Relaxed structures from a DFT study of these cases:
- Al on Ga's site with added H near the interface of amorphous Al2O3 on amorphous InGaZnO4
- Al on Ga's site near the interface of amorphous Al2O3 on amorphous InGaZnO4

They can include metastable forms and reference structures, such as a clean host or a free molecule. Learned potentials proposed many of the starting structures, and made any amorphous part.

A periodic cell (Al53Ga19In20O158Zn20, charge -1, net moment 1 μB), relaxed in r2SCAN:
270
Lattice="11 0 0 0 11 0 0 0 25.6374" pbc="T T T"
O 7.585 9.485 0.202
O 0.292 9.917 0.225
Ga 8.298 3.763 0.316
In 2.569 3.946 0.494
O 5.708 7.183 0.645
Zn 6.968 0.257 0.693
Zn 3.564 0.538 0.686
Ga 5.692 5.296 1.08
O 8.963 5.34 1.092
In 3.577 7.513 1.079
O 1.391 7.719 1.122
In 9.419 9.089 1.052
O 5.846 3.223 1.166
In 10.951 6.143 1.182
O 3.837 5.388 1.293
O 3.082 2.202 1.637
O 9.083 2.668 1.6
Zn 10.987 2.888 1.648
O 3.347 9.801 1.577
O 0.403 0.964 1.734
Zn 1.468 9.639 1.846
O 0.939 4.466 2.171
O 5.813 0.287 2.328
O 8.79 10.61 2.438
O 9.645 7.544 2.531
Ga 5.796 2.117 2.574
O 6.387 5.539 2.86
Zn 8.442 5.816 2.968
Ga 10.365 0.296 3.09
O 4.287 7.686 3.087
Ga 2.834 2.022 3.437
Zn 8.855 2.872 3.513
O 0.396 9.722 3.494
In 4.269 9.868 3.484
O 1.047 6.71 3.69
O 7.162 2.08 3.812
O 4.587 2.676 3.889
Zn 4.985 4.689 3.99
Ga 1.328 4.866 3.976
Ga 10.73 7.974 3.981
O 2.892 0.346 4.128
In 7.376 10.917 4.129
O 9.361 4.549 4.252
Zn 2.867 7.112 4.284
In 6.026 7.31 4.302
O 1.612 2.997 4.353
O 6.031 9.376 4.435
O 10.097 1.465 4.48
O 3.196 5.179 4.568
O 7.929 6.875 4.995
Zn 1.599 10.187 5.044
O 2.956 8.83 5.133
Ga 5.692 2.413 5.513
O 6.166 4.216 5.536
O 8.767 10.055 5.468
Zn 0.111 2.953 5.666
O 10.65 8.114 5.781
O 6.548 0.871 5.927
O 0.839 4.91 5.897
In 8.284 4.967 5.974
O 5.042 6.815 6.129
In 2.778 4.059 6.406
In 9.758 0.544 6.49
O 4.117 2.33 6.596
In 8.65 8.23 6.589
O 0.823 10.747 6.738
Zn 0.269 6.525 6.761
O 9.693 2.642 7.02
In 3.861 8.283 6.953
Zn 2.71 0.925 7.116
O 1.474 2.53 7.183
O 4.124 10.389 7.335
Zn 5.643 5.385 7.372
O 9.386 6.296 7.405
O 1.728 7.671 7.623
In 6.325 10.816 7.672
O 7.406 4.426 7.806
O 7.01 8.807 7.789
Ga 0.792 9.285 7.901
O 8.406 0.412 8.139
O 3.991 4.508 8.058
In 8.062 2.549 8.518
O 6.047 1.857 8.649
Ga 4.387 2.702 8.564
O 10.095 9.041 8.636
In 0.219 3.054 8.801
Zn 8.504 5.518 9.042
O 3.297 1.166 9.129
O 4.173 8.31 9.07
Ga 3.846 10.206 9.245
O 5.921 6.106 9.269
O 1.926 9.757 9.36
O 10.902 1.129 9.565
Zn 2.23 7.592 9.591
O 9.414 3.813 9.656
In 6.296 8.141 9.652
O 5.664 10.368 9.861
O 1.684 3.884 10.012
In 9.319 10.908 9.992
Zn 1.605 0.519 10.108
Ga 9.971 7.895 10.149
Ga 4.676 5.271 10.315
O 8.295 7.067 10.257
O 4.533 3.401 10.394
O 0.472 6.912 10.393
Zn 6.089 1.26 10.562
O 8.037 1.508 10.591
O 3.182 6.385 10.765
Ga 2.87 2.987 11.191
O 9.743 9.357 11.324
In 1.205 5.314 11.598
O 2.17 1.379 11.702
In 9.186 2.849 11.706
O 3.377 9.342 11.814
O 5.418 5.906 12.006
Zn 7.515 6.29 12
Ga 4.203 7.484 11.976
O 5.87 8.449 12.07
O 5.209 1.198 12.255
O 10.957 3.666 12.255
O 8.129 4.541 12.407
Zn 5.015 10.302 12.368
O 2.826 4.206 12.546
O 10.108 1.072 12.769
Ga 0.929 1.262 13.037
Ga 9.757 8.923 13.121
O 8.223 7.8 13.269
Ga 2.273 9.114 13.303
Zn 4.352 4.873 13.412
O 0.529 8.273 13.418
O 3.223 7.342 13.504
Ga 5.926 2.03 13.686
O 0.602 5.597 13.654
Al 6.643 8.449 13.749
O 7.778 2.176 13.772
O 1.532 10.748 13.906
O 5.872 3.836 14.023
Al 0.063 3.979 14.035
Al 7.76 4.045 14.056
O 6.305 10.141 14.081
O 0.994 2.507 14.347
Al 0.664 6.981 14.642
O 9.515 9.939 14.617
In 9.316 1.067 14.782
O 9.454 3.787 14.844
O 7.489 5.562 15.041
O 3.133 9.238 15.092
O 5.78 7.617 15.166
O 4.139 5.707 15.334
Al 3.65 7.512 15.31
O 5.326 1.438 15.376
O 10.224 7.234 15.611
Al 1.963 10.441 15.636
Al 6.209 10.92 15.652
O 3.088 3.404 15.832
Al 5.842 5.692 15.801
O 1.984 6.781 15.755
Al 8.659 6.493 16.042
Al 1.423 2.521 16.088
O 0.683 4.263 16.125
Al 2.467 5.053 16.084
Al 9.855 8.974 16.073
O 7.84 0.314 16.223
O 2.264 0.996 16.312
Al 4.612 2.757 16.407
O 8.213 8.243 16.379
O 0.498 9.661 16.377
O 10.551 1.868 16.491
Al 9.843 3.577 16.665
O 5.755 4.103 16.767
O 5.546 9.75 16.785
Al 6.528 8.219 16.91
O 8.086 2.808 17.238
O 8.941 5.147 17.192
O 6.654 6.395 17.349
O 3.98 7.668 17.283
Al 7.292 4.324 17.609
O 2.754 10.168 17.713
Al 7.908 1.152 17.773
Al 4.214 9.312 17.845
O 4.311 1.939 17.93
O 2.547 5.214 17.858
Al 2.651 1.056 18.148
O 1.557 2.58 18.068
Al 1.011 9.588 18.087
Al 2.752 6.881 18.326
O 10.327 3.515 18.502
O 6.495 0.532 18.645
Al 10.894 1.79 18.629
Al 1.161 4.312 18.617
O 1.391 7.95 18.565
O 10.202 9.098 18.555
O 6.747 8.502 18.702
O 0.88 0.21 18.832
O 9.329 0.814 18.76
O 0.124 5.755 18.874
Al 7.21 6.791 19.132
Al 9.466 5.051 19.205
O 7.474 4.744 19.32
O 8.948 6.839 19.328
Al 10.705 7.442 19.268
Al 5.131 1.514 19.471
O 4.563 9.347 19.633
Al 9.489 10.302 19.655
Al 6.392 9.968 19.786
O 3.349 0.895 19.893
O 3.471 6.747 19.943
O 1.873 4.255 20.336
O 5.958 6.391 20.338
O 0.45 1.921 20.447
O 6.004 2.803 20.45
O 8.002 10.169 20.509
Al 0.98 0.208 20.719
Al 4.855 7.765 20.742
Al 6.165 4.626 20.777
O 2.072 9.764 20.845
O 5.578 0.352 20.877
O 9.78 4.712 20.937
Al 3.765 10.474 20.948
Al 2.956 5.478 21.048
O 0.117 7.48 20.997
O 10.451 10.376 21.087
Al 1.301 3.009 21.47
O 6.212 8.774 21.458
O 4.384 4.571 21.618
Al 6.606 1.658 21.82
Al 0.066 5.787 21.81
Al 1.672 8.179 21.77
O 3.623 8.254 22.004
Al 7.597 9.616 22.138
O 8.274 2.342 22.248
O 1.838 6.286 22.152
O 7.196 4.859 22.292
Al 8.88 4.201 22.387
O 1.012 0.474 22.534
O 2.699 2.464 22.489
O 0.446 3.985 22.637
O 3.876 10.938 22.758
Al 4.149 3.377 22.911
Al 10.617 10.247 22.876
O 6.987 0.1 23.003
O 9.067 9.08 22.989
O 5.618 2.407 23.12
O 9.789 5.947 23.081
Al 2.48 0.866 23.308
O 0.774 8.86 23.27
O 5.029 6.432 23.577
Al 4.151 7.903 23.632
Al 6.584 5.757 23.705
Al 5.355 10.826 23.747
Al 9.283 7.465 23.764
Al 8.717 1.735 23.874
O 10.007 0.538 24.182
O 9.318 3.551 24.198
O 7.582 7.166 24.185
O 5.365 9.118 24.245
Al 0.103 3.944 24.334
O 4.059 3.478 24.676
O 2.833 8.04 24.757
O 2.161 0.549 24.968
Al 5.716 2.646 25.018
Al 1.05 8.393 25.011
O 6.696 4.605 25.087
O 5.202 0.814 25.222
O 7.509 1.955 25.174
O 0.992 5.162 25.212
O 10.272 7.667 25.224
Al 6.566 8.223 25.202
O 0.587 2.582 25.341
Al 0.454 0.749 25.506

A periodic cell (Al53Ga19In20O158Zn20), relaxed in r2SCAN:
270
Lattice="11 0 0 0 11 0 0 0 25.6374" pbc="T T T"
O 7.576 9.48 0.212
O 0.278 9.904 0.217
Ga 8.297 3.751 0.311
In 2.563 3.942 0.494
O 5.698 7.179 0.648
Zn 6.948 0.252 0.684
Zn 3.547 0.541 0.677
In 9.412 9.084 1.048
Ga 5.683 5.293 1.078
O 8.956 5.328 1.094
In 3.568 7.509 1.081
O 1.381 7.713 1.128
O 5.828 3.22 1.169
In 10.942 6.133 1.177
O 3.828 5.383 1.304
O 3.063 2.197 1.642
O 9.079 2.66 1.603
Zn 10.985 2.876 1.634
O 3.337 9.806 1.582
O 0.39 0.95 1.726
Zn 1.458 9.645 1.832
O 0.923 4.456 2.176
O 5.812 0.282 2.34
O 9.635 7.538 2.526
O 8.784 10.595 2.452
Ga 5.793 2.113 2.573
O 6.379 5.546 2.861
Zn 8.432 5.812 2.958
Ga 10.357 0.293 3.087
O 4.285 7.691 3.084
Ga 2.829 2.021 3.442
Zn 8.855 2.872 3.51
O 0.393 9.721 3.488
In 4.255 9.874 3.484
O 1.039 6.704 3.687
O 7.161 2.081 3.81
O 4.585 2.672 3.888
Zn 4.976 4.687 3.979
Ga 1.319 4.862 3.975
Ga 10.728 7.973 3.962
O 2.879 0.348 4.142
In 7.365 10.918 4.125
O 9.352 4.55 4.252
Zn 2.86 7.105 4.267
In 6.016 7.315 4.292
O 1.611 2.999 4.365
O 10.098 1.46 4.483
O 6.013 9.383 4.451
O 3.19 5.177 4.559
O 7.918 6.884 4.979
Zn 1.579 10.184 5.05
O 2.933 8.825 5.111
Ga 5.693 2.424 5.513
O 6.163 4.228 5.525
O 8.755 10.066 5.472
Zn 0.115 2.953 5.675
O 10.635 8.12 5.757
O 6.571 0.894 5.933
O 0.839 4.92 5.902
In 8.281 4.985 5.964
O 5.03 6.82 6.114
In 2.777 4.062 6.397
In 9.751 0.546 6.492
O 4.121 2.342 6.586
In 8.649 8.232 6.569
Zn 0.274 6.55 6.75
O 0.804 10.748 6.742
In 3.857 8.307 6.918
O 9.705 2.632 7.021
Zn 2.718 0.945 7.108
O 1.476 2.539 7.19
O 4.099 10.415 7.29
Zn 5.637 5.39 7.366
O 9.386 6.312 7.387
O 1.71 7.703 7.627
In 6.336 10.831 7.661
O 7.425 4.435 7.781
O 7.017 8.808 7.756
Ga 0.805 9.321 7.947
O 3.984 4.516 8.041
O 8.422 0.417 8.153
In 8.072 2.56 8.51
O 6.063 1.914 8.645
Ga 4.392 2.725 8.565
O 10.112 9.078 8.677
In 0.233 3.066 8.818
Zn 8.492 5.537 9.039
O 4.175 8.33 9.004
O 3.304 1.194 9.115
Ga 3.863 10.231 9.21
O 5.946 6.088 9.252
O 1.955 9.787 9.385
O 10.941 1.135 9.564
O 9.413 3.819 9.638
Zn 2.284 7.603 9.582
In 6.299 8.141 9.611
O 5.68 10.433 9.735
O 1.67 3.964 10.004
In 9.353 10.932 10.011
Zn 1.647 0.544 10.142
Ga 9.991 7.919 10.184
Ga 4.718 5.285 10.344
O 8.348 7.066 10.251
O 4.525 3.417 10.405
O 0.523 6.989 10.44
Zn 6.087 1.252 10.545
O 8.056 1.516 10.595
O 3.235 6.419 10.769
Ga 2.84 3.064 11.174
O 9.779 9.391 11.36
In 1.238 5.407 11.64
O 2.172 1.457 11.712
In 9.157 2.903 11.696
O 5.984 8.396 11.705
O 3.495 9.373 11.861
O 5.439 5.88 12.037
Zn 7.465 6.411 12.029
Ga 4.311 7.52 11.962
O 10.931 3.758 12.201
O 5.346 1.07 12.287
O 8.118 4.606 12.411
Zn 5.294 10.139 12.415
O 2.807 4.256 12.555
O 10.136 1.13 12.797
Ga 0.96 1.31 13.068
Ga 9.845 8.954 13.155
O 8.33 7.791 13.315
Ga 2.353 9.116 13.302
Zn 4.35 4.898 13.42
O 3.31 7.347 13.494
O 0.579 8.285 13.505
Ga 5.955 2.029 13.682
O 7.808 2.214 13.793
O 0.595 5.629 13.755
O 1.563 10.768 13.873
O 5.867 3.831 14.041
Al 0.006 4.009 13.951
Al 7.762 4.082 14.052
O 6.411 10.024 14.178
O 0.992 2.605 14.354
Al 7.126 8.441 14.411
O 9.494 9.919 14.681
In 9.317 1.063 14.794
Al 0.633 7.013 14.764
O 9.471 3.862 14.865
O 7.474 5.588 15.047
O 3.159 9.245 15.103
Al 3.691 7.515 15.293
O 5.737 7.573 15.273
O 5.34 1.423 15.368
O 4.133 5.692 15.352
Al 1.984 10.464 15.593
Al 6.209 10.916 15.696
O 3.086 3.403 15.849
Al 5.831 5.656 15.822
O 2.015 6.804 15.8
O 10.193 7.273 15.786
Al 1.414 2.531 16.105
Al 2.5 5.062 16.116
Al 8.628 6.459 16.107
O 8.006 8.271 16.128
Al 9.852 9.029 16.224
O 7.849 0.294 16.253
O 2.274 1.007 16.294
O 0.54 9.683 16.337
O 10.544 1.867 16.45
Al 4.614 2.745 16.398
O 0.717 4.266 16.369
Al 9.847 3.563 16.685
O 5.754 4.091 16.787
O 5.533 9.762 16.833
Al 6.377 8.151 17.003
O 8.074 2.792 17.244
O 8.93 5.112 17.223
O 4.043 7.686 17.337
O 6.705 6.361 17.381
Al 7.282 4.295 17.65
O 2.753 10.198 17.729
Al 7.904 1.147 17.794
O 4.326 1.927 17.922
O 2.617 5.226 17.886
Al 4.199 9.347 17.885
Al 1.038 9.603 18.036
Al 2.673 1.066 18.142
O 1.552 2.528 18.1
Al 2.764 6.898 18.335
O 10.1 9.082 18.348
O 10.304 3.476 18.528
Al 1.15 4.312 18.497
O 1.375 7.969 18.538
O 6.495 0.521 18.661
Al 10.896 1.777 18.692
O 6.772 8.477 18.724
O 9.326 0.807 18.766
O 0.117 5.744 18.814
O 0.827 0.159 18.852
Al 9.477 5.027 19.203
Al 7.221 6.759 19.18
Al 10.71 7.415 19.214
O 8.96 6.834 19.306
O 7.47 4.74 19.354
Al 5.132 1.508 19.478
Al 9.491 10.269 19.608
O 4.575 9.347 19.653
Al 6.396 9.959 19.804
O 3.358 0.887 19.887
O 3.448 6.773 19.964
O 1.837 4.258 20.297
O 5.942 6.382 20.357
O 0.441 1.878 20.478
O 5.996 2.798 20.453
O 8.017 10.148 20.501
Al 0.973 0.162 20.724
Al 6.143 4.615 20.799
Al 4.847 7.76 20.768
O 2.092 9.747 20.843
O 5.584 0.348 20.89
O 9.776 4.716 20.933
O 0.13 7.466 20.943
Al 2.93 5.461 21.023
O 10.461 10.283 21.045
Al 3.771 10.477 20.959
Al 1.291 3.018 21.443
O 6.217 8.769 21.465
O 4.358 4.558 21.613
Al 6.601 1.659 21.826
Al 0.063 5.784 21.796
Al 1.679 8.158 21.758
O 3.623 8.251 22.025
O 1.828 6.274 22.146
Al 7.6 9.615 22.139
O 8.268 2.34 22.246
O 7.189 4.853 22.301
Al 8.878 4.198 22.385
O 0.993 0.413 22.536
O 2.672 2.447 22.479
O 0.435 3.977 22.628
O 3.87 10.941 22.763
Al 4.124 3.362 22.908
Al 10.605 10.204 22.86
O 6.991 0.099 23.011
O 9.061 9.067 22.993
O 5.604 2.405 23.121
O 9.788 5.946 23.071
Al 2.456 0.849 23.3
O 0.757 8.814 23.261
O 5.025 6.425 23.587
Al 4.147 7.895 23.647
Al 6.579 5.75 23.713
Al 5.35 10.823 23.75
Al 9.278 7.453 23.769
Al 8.707 1.722 23.87
O 9.993 0.522 24.173
O 9.312 3.547 24.198
O 7.579 7.157 24.196
Al 0.1 3.934 24.325
O 5.36 9.116 24.252
O 4.043 3.469 24.675
O 2.826 8.035 24.767
O 2.145 0.538 24.963
Al 5.706 2.647 25.017
Al 1.041 8.375 25.008
O 6.686 4.597 25.095
O 5.196 0.811 25.229
O 7.501 1.954 25.176
O 0.986 5.149 25.213
O 10.261 7.652 25.232
Al 6.56 8.218 25.205
O 0.576 2.571 25.334
Al 0.435 0.736 25.491

A periodic cell (Al53Ga19In20O158Zn20), relaxed in r2SCAN:
270
Lattice="11 0 0 0 11 0 0 0 25.6374" pbc="T T T"
O 7.593 9.475 0.215
O 0.301 9.904 0.219
Ga 8.316 3.74 0.311
In 2.583 3.941 0.491
Zn 6.978 0.249 0.695
Zn 3.577 0.537 0.692
O 5.724 7.173 0.66
In 9.431 9.086 1.043
Ga 5.704 5.286 1.077
O 8.979 5.316 1.096
In 3.593 7.503 1.082
O 1.404 7.712 1.138
O 5.851 3.218 1.169
In 10.96 6.135 1.186
O 3.849 5.377 1.312
O 3.09 2.2 1.642
O 9.1 2.648 1.602
Zn 0.003 2.876 1.635
O 3.358 9.8 1.586
O 0.416 0.951 1.73
Zn 1.479 9.647 1.832
O 0.938 4.454 2.179
O 5.824 0.279 2.344
O 8.791 10.604 2.439
O 9.642 7.54 2.523
Ga 5.8 2.111 2.571
O 6.397 5.541 2.862
Zn 8.446 5.812 2.952
Ga 10.365 0.299 3.077
O 4.305 7.687 3.085
Ga 2.841 2.022 3.437
Zn 8.86 2.876 3.501
O 0.396 9.723 3.477
In 4.271 9.872 3.485
O 1.042 6.704 3.683
O 7.171 2.084 3.805
O 4.595 2.676 3.884
Zn 4.981 4.691 3.967
Ga 1.329 4.864 3.97
Ga 10.734 7.977 3.957
O 2.897 0.351 4.138
In 7.374 10.919 4.117
Zn 2.866 7.106 4.248
O 9.362 4.548 4.252
In 6.033 7.314 4.29
O 1.629 2.999 4.364
O 10.108 1.463 4.475
O 6.024 9.383 4.459
O 3.196 5.181 4.553
O 7.935 6.889 4.973
Zn 1.587 10.191 5.026
O 2.937 8.828 5.09
Ga 5.698 2.427 5.503
O 6.165 4.23 5.519
O 8.768 10.067 5.457
Zn 0.109 2.954 5.649
O 10.65 8.124 5.752
O 6.579 0.898 5.921
O 0.839 4.913 5.892
In 8.278 4.99 5.953
O 5.042 6.819 6.109
In 2.776 4.049 6.376
In 9.76 0.545 6.48
O 4.123 2.332 6.574
In 8.666 8.238 6.565
Zn 0.279 6.543 6.733
O 0.815 10.754 6.718
In 3.858 8.306 6.893
O 9.702 2.63 7.007
Zn 2.714 0.938 7.086
O 1.472 2.525 7.162
O 4.095 10.415 7.272
Zn 5.626 5.384 7.365
O 9.394 6.308 7.377
O 1.725 7.701 7.592
In 6.328 10.824 7.636
O 7.011 8.805 7.721
O 7.418 4.441 7.771
Ga 0.81 9.313 7.901
O 3.971 4.508 8.023
O 8.412 0.419 8.133
In 8.059 2.56 8.48
Ga 4.385 2.721 8.544
O 6.056 1.909 8.622
O 10.101 9.073 8.594
In 0.225 3.051 8.778
Zn 8.494 5.528 9.024
O 4.169 8.331 8.981
O 3.297 1.187 9.111
Ga 3.86 10.233 9.193
O 5.921 6.07 9.259
O 1.945 9.778 9.36
O 10.938 1.119 9.526
Zn 2.285 7.617 9.549
O 9.411 3.813 9.606
In 6.283 8.13 9.562
O 5.682 10.424 9.708
O 1.675 3.925 9.964
In 9.336 10.946 9.982
Zn 1.633 0.528 10.13
Ga 9.978 7.911 10.088
O 8.333 7.075 10.198
O 0.506 6.979 10.35
O 4.527 3.397 10.387
Ga 4.705 5.268 10.364
Zn 6.079 1.248 10.514
O 8.048 1.526 10.582
O 3.215 6.428 10.753
Ga 2.843 3.028 11.146
O 9.764 9.376 11.278
In 1.263 5.41 11.539
O 2.151 1.435 11.708
In 9.139 2.94 11.657
O 5.998 8.351 11.659
O 3.526 9.384 11.853
Zn 7.398 6.484 11.975
Ga 4.299 7.515 11.961
O 10.886 3.83 12.147
O 5.392 5.874 12.053
O 5.396 1.011 12.267
O 8.039 4.637 12.324
Zn 5.356 10.09 12.404
O 2.796 4.245 12.496
O 10.13 1.186 12.769
Ga 0.955 1.319 13.084
Ga 9.851 8.913 13.054
O 8.326 7.77 13.297
Ga 2.39 9.182 13.302
O 0.62 8.319 13.395
Zn 4.267 4.921 13.456
O 3.329 7.377 13.516
Ga 5.947 1.958 13.684
O 0.719 5.656 13.661
O 7.822 2.306 13.842
O 5.747 3.753 13.914
Al 0.053 4.079 13.872
Al 7.532 4.117 13.908
O 1.544 10.79 13.916
O 6.421 10.019 14.173
O 0.997 2.675 14.315
Al 7.178 8.447 14.462
O 9.526 9.917 14.544
Al 0.74 7.052 14.638
In 9.288 1.021 14.743
O 9.545 4.265 14.865
O 7.381 5.546 15.002
O 3.134 9.259 15.113
Al 3.699 7.536 15.331
O 5.773 7.596 15.322
O 5.334 1.401 15.374
O 4.145 5.705 15.367
O 10.192 7.209 15.54
Al 9.028 5.868 15.615
Al 1.936 10.438 15.657
Al 6.21 10.892 15.713
O 2.01 6.8 15.783
O 3.076 3.406 15.851
Al 5.824 5.755 15.926
Al 9.796 8.94 16.037
Al 1.386 2.55 16.086
Al 2.51 5.073 16.139
O 8.033 8.466 16.104
O 7.851 0.33 16.223
O 2.2 1.011 16.305
O 10.49 1.919 16.287
Al 4.614 2.748 16.397
O 0.722 4.271 16.438
O 0.45 9.628 16.36
Al 9.839 3.528 16.758
O 5.764 4.091 16.76
O 5.547 9.749 16.867
Al 6.529 8.186 17.032
O 8.086 2.81 17.239
O 8.934 5.115 17.207
O 3.977 7.684 17.318
O 6.618 6.374 17.469
Al 7.285 4.332 17.641
O 2.707 10.169 17.686
Al 7.933 1.155 17.783
O 4.305 1.912 17.913
O 2.63 5.226 17.904
Al 4.177 9.33 17.868
Al 2.638 1.045 18.147
O 1.516 2.514 18.127
Al 0.962 9.567 18.081
Al 2.764 6.896 18.366
Al 1.157 4.316 18.498
O 10.157 9.056 18.538
O 10.285 3.447 18.566
O 1.378 7.943 18.573
O 6.52 0.541 18.656
O 9.36 0.803 18.762
Al 10.92 1.783 18.831
O 0.109 5.726 18.846
O 6.86 8.507 18.758
O 0.853 0.162 18.892
Al 7.243 6.765 19.193
Al 9.474 5.016 19.262
Al 10.704 7.404 19.282
O 7.496 4.71 19.361
O 8.968 6.797 19.413
Al 5.133 1.502 19.466
O 4.592 9.333 19.636
Al 9.5 10.279 19.666
Al 6.418 9.971 19.807
O 3.362 0.861 19.881
O 3.48 6.763 19.977
O 1.866 4.252 20.306
O 5.973 6.378 20.378
O 5.997 2.788 20.455
O 8.019 10.213 20.544
O 0.467 1.869 20.558
Al 1.003 0.14 20.772
Al 6.165 4.607 20.798
Al 4.875 7.755 20.771
O 5.585 0.342 20.884
O 2.11 9.725 20.864
O 9.816 4.668 20.977
Al 2.961 5.456 21.036
O 0.154 7.435 21.001
Al 3.793 10.457 20.963
O 10.468 10.313 21.101
Al 1.344 3.026 21.474
O 6.237 8.775 21.467
O 4.386 4.553 21.623
Al 6.61 1.646 21.822
Al 0.102 5.756 21.84
Al 1.703 8.14 21.785
O 3.655 8.248 22.031
O 8.277 2.325 22.25
O 1.876 6.264 22.174
Al 7.616 9.615 22.157
O 7.205 4.84 22.308
Al 8.88 4.175 22.403
O 2.718 2.428 22.487
O 1.034 0.388 22.581
O 0.513 3.992 22.661
O 3.9 10.925 22.773
Al 4.157 3.36 22.915
Al 10.626 10.197 22.898
O 7.004 0.096 23.027
O 9.076 9.059 23.012
O 5.63 2.398 23.129
O 9.816 5.922 23.106
Al 2.498 0.84 23.323
O 0.776 8.799 23.281
O 5.044 6.414 23.608
Al 6.6 5.743 23.717
Al 4.17 7.887 23.653
Al 9.301 7.441 23.777
Al 5.372 10.812 23.765
Al 8.716 1.703 23.871
O 10.01 0.516 24.191
O 9.335 3.527 24.195
O 7.6 7.147 24.202
Al 0.117 3.942 24.339
O 5.383 9.105 24.263
O 4.069 3.467 24.681
O 2.849 8.029 24.775
O 2.178 0.543 24.986
Al 5.729 2.639 25.021
Al 1.064 8.367 25.02
O 6.713 4.59 25.098
O 5.219 0.806 25.239
O 7.521 1.947 25.184
O 1.005 5.155 25.229
O 10.28 7.649 25.245
Al 6.583 8.207 25.211
O 0.601 2.575 25.341
Al 0.463 0.739 25.496
